Relaxed surfaces of CdAs2O6 (P-31m)

Miller indices refer to the conventional cell with roughly a = 4.8 Å, c = 4.8 Å. A slab's termination, or an adsorbate's site, needn't be the most stable one. Unless it was free, the lattice is the bulk crystal's, which may come from another functional.

A (10-11) slab (8 As, 4 Cd and 24 O atoms), relaxed in r2SCAN+rVV10:
36
Lattice="4.8377 0 0 2.4189 6.42 0 0 0 26.0267" pbc="T T F"
O 3.899 0.104 7.222
O 2.893 2.568 7.239
As 2.516 1.073 7.907
O 3.963 5.876 7.864
Cd 4.675 3.644 8.2
O 0.886 1.621 8.544
As 2.437 6.418 8.719
O 1.825 4.716 9.112
O 3.363 0.898 9.446
O 3.936 3.686 10.34
O 3.073 6.245 10.439
As 2.425 4.589 10.843
O 1.52 3.02 11.146
Cd 2.39 0.913 11.504
O 5.763 5.253 11.663
As 4.85 3.685 11.934
O 4.242 2.008 12.356
O 3.342 4.593 12.442
O 1.496 0.997 13.585
O 5.434 3.582 13.671
As 4.826 1.905 14.092
O 3.912 0.337 14.364
Cd 2.448 4.677 14.522
O 3.317 2.569 14.881
As 2.413 1.001 15.183
O 4.184 5.765 15.588
O 0.901 1.904 15.687
O 6.313 4.692 16.581
O 3.013 0.874 16.915
As 4.819 5.592 17.307
O 3.952 3.969 17.482
Cd 5.001 1.946 17.827
As 2.321 4.517 18.12
O 3.293 6.134 18.163
O 1.945 3.022 18.788
O 5.777 5.486 18.805

A (10-12) slab (10 As, 5 Cd and 30 O atoms), relaxed in r2SCAN+rVV10:
45
Lattice="4.8377 0 0 0 9.6889 0 0 0 24.5618" pbc="T T F"
O 1.931 0.973 7.147
O 2.919 3.882 7.146
As 2.107 2.59 7.84
O 3.945 9.05 7.868
Cd 2.48 5.81 8.161
O 1.538 8.082 8.334
O 0.664 3.181 8.381
As 2.466 9.678 8.655
O 2.995 1.759 9.133
O 4.274 6.697 9.166
As 0.015 8.469 9.318
O 0.943 0.304 9.638
O 1.51 5.374 10.072
O 3.342 9.082 10.18
Cd 0.002 2.335 10.273
O 3.907 4.511 10.573
As 4.833 6.08 10.818
O 0.62 7.769 10.936
O 1.808 3.143 11.42
As 2.422 4.87 11.575
O 3.331 6.455 11.807
O 3.928 1.762 12.232
O 0.909 5.565 12.33
Cd 2.419 8.508 12.281
O 1.507 0.872 12.755
As 2.415 2.457 12.987
O 3.029 4.184 13.142
O 4.217 9.247 13.626
As 0.005 1.247 13.744
O 0.93 2.816 13.988
Cd 4.836 4.992 14.289
O 1.496 7.934 14.382
O 3.328 1.953 14.49
O 3.895 7.023 14.924
As 4.823 8.547 15.244
O 0.564 0.63 15.396
O 1.842 5.568 15.429
As 2.372 7.338 15.907
O 4.174 4.146 16.181
O 3.299 8.934 16.228
Cd 2.358 1.517 16.401
As 2.731 4.737 16.722
O 0.892 7.966 16.694
O 1.919 3.445 17.416
O 2.907 6.354 17.415

A (2-1-12) slab (12 As, 6 Cd and 36 O atoms), relaxed in r2SCAN+rVV10:
54
Lattice="6.8606 0 0 0 8.3792 0 0 0 25.2497" pbc="T T F"
O 6.646 0 7.308
O 1.682 1.724 7.962
O 1.682 6.655 7.962
Cd 3.153 0 8.364
As 0.131 1.326 8.485
As 0.131 7.053 8.485
O 5.155 1.589 8.595
O 5.155 6.79 8.595
O 4.79 4.19 8.844
O 0.341 0 9.69
O 0.072 2.691 9.691
O 0.072 5.688 9.691
As 5.114 2.819 9.957
As 5.114 5.561 9.957
Cd 1.73 4.19 10.064
O 3.325 2.589 10.342
O 3.325 5.79 10.342
O 3.147 0 10.606
O 5.392 4.19 11.145
O 5.225 1.592 11.347
O 5.225 6.787 11.347
As 3.456 1.405 11.745
As 3.456 6.974 11.745
Cd 6.804 0 11.912
O 1.671 1.563 12.144
O 1.671 6.816 12.144
O 1.435 4.19 12.366
O 3.796 0 12.883
O 3.56 2.627 13.105
O 3.56 5.753 13.105
Cd 5.287 4.19 13.338
As 1.775 2.785 13.505
As 1.775 5.594 13.505
O 0.006 2.597 13.903
O 0.006 5.782 13.903
O 6.7 0 14.104
O 2.084 4.19 14.643
O 1.906 1.6 14.908
O 1.906 6.779 14.908
Cd 3.501 0 15.186
As 0.116 1.371 15.293
As 0.116 7.008 15.293
O 5.159 1.498 15.559
O 4.89 4.19 15.56
O 5.159 6.881 15.559
O 0.441 0 16.406
O 0.076 2.601 16.655
O 0.076 5.779 16.655
As 5.1 2.864 16.765
As 5.1 5.515 16.765
Cd 2.078 4.19 16.886
O 3.549 2.466 17.287
O 3.549 5.913 17.287
O 5.445 4.19 17.942

A (11-22) slab (12 As, 6 Cd and 36 O atoms), relaxed in r2SCAN+rVV10:
54
Lattice="6.8606 0 0 0 8.3792 0 0 0 23.5443" pbc="T T F"
O 4.302 0 7.018
O 2.079 2.504 7.272
O 2.079 5.875 7.272
O 4.774 2.479 7.427
O 4.774 5.9 7.427
Cd 6.732 0 7.649
As 3.29 1.433 7.674
As 3.29 6.946 7.674
O 2.121 0 7.856
Cd 1.729 4.19 8.805
O 6.298 4.19 8.848
O 6.524 1.581 9.122
O 6.524 6.798 9.122
As 5.153 2.792 9.153
As 5.153 5.587 9.153
O 3.749 1.542 9.379
O 3.988 4.19 9.444
O 3.749 6.837 9.379
O 1.137 0 10.628
O 1.346 2.626 10.821
O 1.346 5.754 10.821
As 6.857 1.398 10.939
As 6.857 6.981 10.939
Cd 3.416 0 11.03
O 5.485 2.618 10.952
O 5.485 5.761 10.952
O 5.699 0 11.185
O 2.829 4.19 12.359
Cd 5.112 4.19 12.514
O 3.043 1.571 12.593
As 1.672 2.792 12.606
As 1.672 5.587 12.606
O 3.043 6.808 12.593
O 0.322 1.564 12.724
O 0.322 6.815 12.724
O 0.53 4.19 12.916
O 4.54 0 14.1
O 4.78 2.648 14.165
O 4.78 5.731 14.165
As 3.376 1.398 14.391
O 2.004 2.609 14.423
O 2.004 5.771 14.423
As 3.376 6.982 14.391
O 2.23 0 14.696
Cd 6.8 0 14.74
O 6.408 4.19 15.689
As 5.239 2.757 15.87
Cd 1.796 4.19 15.895
As 5.239 5.623 15.87
O 3.754 1.71 16.118
O 3.754 6.669 16.118
O 6.449 1.686 16.272
O 6.449 6.694 16.272
O 4.226 4.19 16.527

A (0001) slab (12 As, 6 Cd and 36 O atoms), relaxed in r2SCAN+rVV10:
54
Lattice="4.8377 0 0 0 8.3792 0 0 0 28.9737" pbc="T T F"
Cd 4.835 0 7.763
O 1.956 0 8.474
O 3.877 1.676 8.532
O 3.877 6.703 8.532
O 1.481 2.588 8.579
O 4.229 4.19 8.633
O 1.481 5.791 8.579
As 2.401 1.446 9.604
As 0.015 2.839 9.596
As 0.015 5.54 9.596
As 2.401 6.933 9.604
O 3.043 0 10.546
O 0.876 1.519 10.603
O 3.337 2.597 10.645
O 3.337 5.782 10.645
O 0.876 6.861 10.603
O 0.625 4.19 10.686
Cd 4.809 0 12.061
Cd 2.446 4.19 12.05
O 1.82 0 13.456
O 3.928 1.577 13.464
O 1.51 2.618 13.465
O 4.236 4.19 13.472
O 1.51 5.762 13.465
O 3.928 6.802 13.464
As 2.417 1.397 14.484
As 0.002 2.793 14.49
As 0.002 5.586 14.49
As 2.417 6.983 14.484
O 3.021 0 15.501
O 0.908 1.572 15.509
O 3.329 2.612 15.51
O 0.599 4.19 15.518
O 3.329 5.767 15.51
O 0.908 6.807 15.509
Cd 4.81 0 16.924
Cd 2.447 4.19 16.912
O 1.794 0 18.288
O 3.919 1.593 18.329
O 3.919 6.787 18.329
O 1.543 2.671 18.37
O 4.214 4.19 18.428
O 1.543 5.708 18.37
As 2.404 1.351 19.377
As 0.018 2.743 19.37
As 0.018 5.636 19.37
As 2.404 7.028 19.377
O 3.027 0 20.341
O 0.938 1.602 20.395
O 3.38 2.513 20.441
O 3.38 5.866 20.441
O 0.938 6.777 20.395
O 0.463 4.19 20.499
Cd 2.421 4.19 21.211

A (10-11) slab (12 As, 6 Cd and 36 O atoms), relaxed in r2SCAN+rVV10 with the first 18 atoms held:
54
Lattice="4.8377 0 0 2.4189 6.42 0 0 0 32.3758" pbc="T T F"
O 1.51 0.993 13.539
O 5.439 3.569 13.68
As 4.838 1.884 14.072
O 3.929 0.314 14.328
Cd 2.419 4.638 14.601
O 3.328 2.542 14.873
As 2.419 0.972 15.13
O 4.236 5.706 15.521
O 0.909 1.862 15.662
O 6.348 4.679 16.714
O 3.02 0.835 16.855
As 4.838 5.57 17.246
O 3.929 4 17.503
Cd 4.838 1.904 17.775
O 3.328 6.228 18.048
As 2.419 4.658 18.304
O 1.818 2.972 18.695
O 5.747 5.548 18.837
O 3.907 0.096 7.219
O 2.9 2.563 7.231
As 2.523 1.068 7.898
O 3.971 5.869 7.867
Cd 4.677 3.638 8.212
O 0.894 1.616 8.542
As 2.444 6.412 8.719
O 1.826 4.718 9.121
O 3.372 0.903 9.436
O 3.933 3.695 10.35
O 3.072 6.249 10.444
As 2.422 4.595 10.859
O 1.515 3.03 11.15
Cd 2.399 0.926 11.471
O 5.758 5.261 11.672
As 4.845 3.696 11.944
O 4.245 2.01 12.348
O 3.334 4.588 12.463
O 3.923 1.954 19.912
O 3.012 4.532 20.028
As 2.412 2.846 20.431
O 1.498 1.281 20.704
Cd 4.857 5.616 20.905
O 5.742 3.512 21.226
As 4.834 1.947 21.517
O 4.185 0.293 21.932
O 3.323 2.847 22.026
O 3.885 5.639 22.94
O 5.431 1.824 23.255
As 4.813 0.129 23.657
O 6.363 4.926 23.834
Cd 2.579 2.904 24.164
O 3.286 0.673 24.509
As 4.733 5.474 24.478
O 4.357 3.978 25.144
O 0.931 0.025 25.157
